Relaxed structures: I-42d CuAlS2(110) on I-42d CuGaS2(110)

1 cell of CuAlS2(110) on 1 of CuGaS2(110), with [1-11] along [1-11]; the film is strained by +0.5% and +0.1% in the plane and −0.2% along its normal. The learned potential PET-MAD placed the film on the substrate, for up to three pairs of terminations. DFT then relaxed up to 6 Å on each side of the interface, with the rest of the substrate held and the rest of the film rigid, and the same atoms of each slab alone.

The strained slab of I-42d CuAlS2(110) alone (10 Al, 10 Cu and 20 S atoms), relaxed in r2SCAN+rVV10:
40
Lattice="6.4373 0 0 -2.0646 6.0972 0 0 0 30.72" pbc="T T F"
S 3.238 2.273 6.631
S -1.029 5.371 6.995
Al 2.909 0.349 7.543
Cu 5.046 3.178 7.506
Cu 2.343 2.804 8.646
S 2.219 5.213 8.807
Al 4.318 6.048 8.824
S 0.066 2.219 8.9
S 3.264 2.266 10.723
Al 5.403 3.026 10.701
S -1.046 5.289 10.689
Cu 1.132 6.047 10.66
S 0.028 2.271 12.541
Al 2.162 3.018 12.565
S 2.182 5.278 12.591
Cu 4.347 6.065 12.565
S 3.216 2.23 14.403
Cu 5.382 3.017 14.425
Al 1.129 6.067 14.429
S -1.005 5.32 14.454
S -0.004 2.229 16.316
Cu 2.161 3.016 16.289
S 2.214 5.319 16.265
Al 4.348 6.067 16.289
S -1.035 5.279 18.127
Cu 1.131 6.066 18.15
S 3.246 2.272 18.178
Al 5.38 3.018 18.153
S 0.049 2.26 19.989
Al 2.188 3.024 20.021
S 2.174 5.286 20.019
Cu 4.338 6.054 20.062
S 3.289 2.214 21.816
S -1.006 5.204 21.901
Al 1.088 6.044 21.881
Cu -0.866 2.771 22.056
Al 6.117 0.347 23.147
Cu 1.812 3.18 23.178
S 2.189 5.364 23.701
S 0.025 2.253 24.074
